Relaxed structures: I4/mmm Ba2PbO4(001) on Fm-3m MgO(100)

1 cell of Ba2PbO4(001) on 2 of MgO(100), with [100] along [001]; the film is strained by −2.9% and −2.9% in the plane and +2.4% along its normal. The learned potential PET-MAD placed the film on the substrate, for up to three pairs of terminations. DFT then relaxed up to 6 Å on each side of the interface, with the rest of the substrate held and the rest of the film rigid, and the same atoms of each slab alone.

The interface (6 Ba, 18 Mg, 30 O and 3 Pb atoms), relaxed in r2SCAN+rVV10:
57
Lattice="2.9591 2.9591 0 -2.9591 2.9591 0 0 0 50.4" pbc="T T F"
O 1.477 1.479 6.582
Mg -0.003 2.959 6.598
Mg 2.956 2.959 6.598
O 1.477 4.438 6.582
Mg 1.477 1.479 8.686
O -0.003 2.958 8.705
O 2.956 2.959 8.705
Mg 1.477 4.439 8.686
O 1.478 1.479 10.798
Mg -0.002 2.959 10.781
Mg 2.957 2.959 10.781
O 1.478 4.438 10.798
O 0 0 12.881
Mg -1.48 1.48 12.881
Mg 1.48 1.48 12.881
O 0 2.959 12.881
Mg 0 0 14.973
O -1.48 1.48 14.973
O 1.48 1.48 14.973
Mg 0 2.959 14.973
O 0 0 17.066
Mg -1.48 1.48 17.066
Mg 1.48 1.48 17.066
O 0 2.959 17.066
Mg 0 0 19.153
O -1.48 1.48 19.169
O 1.479 1.48 19.169
Mg 0 2.959 19.179
O 0 0 21.247
Mg -1.48 1.479 21.281
Mg 1.48 1.48 21.281
O 0 2.959 21.276
Mg 0 0 23.189
O -1.48 1.479 23.479
O 1.479 1.48 23.479
Mg 0 2.959 23.767
O -0.002 2.958 25.929
Ba 2.957 2.957 26.145
O 1.477 1.478 28.105
Pb -0.002 2.957 28.097
O 1.477 4.437 28.105
Ba 2.957 2.957 30.097
O -0.002 2.957 30.297
O -0.003 5.913 32.674
Ba -0.002 2.958 32.882
O -1.48 1.48 34.873
O 1.477 1.478 34.877
Pb -0.003 5.915 34.874
Ba -0.002 2.958 36.866
O -0.003 5.914 37.076
O -0.002 2.961 39.446
Ba 2.951 2.955 39.649
O 1.471 1.472 41.649
Pb -0.002 2.958 41.64
O 1.472 4.443 41.659
Ba 0.001 5.915 43.63
O -0.002 2.957 43.802

The strained slab of I4/mmm Ba2PbO4(001) alone (6 Ba, 12 O and 3 Pb atoms), relaxed in r2SCAN+rVV10:
21
Lattice="2.9591 2.9591 0 -2.9591 2.9591 0 0 0 32" pbc="T T F"
O -0.007 2.953 7.067
Ba 2.953 2.956 7.262
O 1.473 1.475 9.221
Pb -0.007 2.954 9.225
O 1.473 4.434 9.221
Ba 2.952 2.955 11.221
O -0.007 2.954 11.425
O 2.952 2.952 13.798
Ba -0.006 2.956 14.006
O 1.473 1.475 16.001
Pb 2.952 2.954 15.998
O 1.475 4.437 15.997
Ba -0.006 2.956 17.99
O 2.952 2.953 18.2
O -0.005 2.959 20.57
Ba 2.947 2.953 20.773
O 1.467 1.47 22.773
Pb -0.005 2.956 22.765
O 1.468 4.441 22.783
Ba -0.003 5.912 24.754
O -0.006 2.954 24.927
